Relaxed surfaces of PtRh4Pd2 (R-3m)

Miller indices refer to the conventional cell with roughly a = 2.7 Å, c = 46.7 Å. A slab's termination, or an adsorbate's site, needn't be the most stable one. Unless it was free, the lattice is the bulk crystal's, which may come from another functional.

A (0001) slab (2 Pd, 1 Pt and 4 Rh atoms), relaxed in r2SCAN:
7
Lattice="2.7248 0 0 -1.3624 2.3597 0 0 0 27.5929" pbc="T T F"
Pd 0 0 7.179
Rh 0 1.573 9.424
Rh 1.362 0.787 11.526
Pt 0 0 13.796
Rh 0 1.573 16.067
Rh 1.362 0.787 18.169
Pd 0 0 20.414
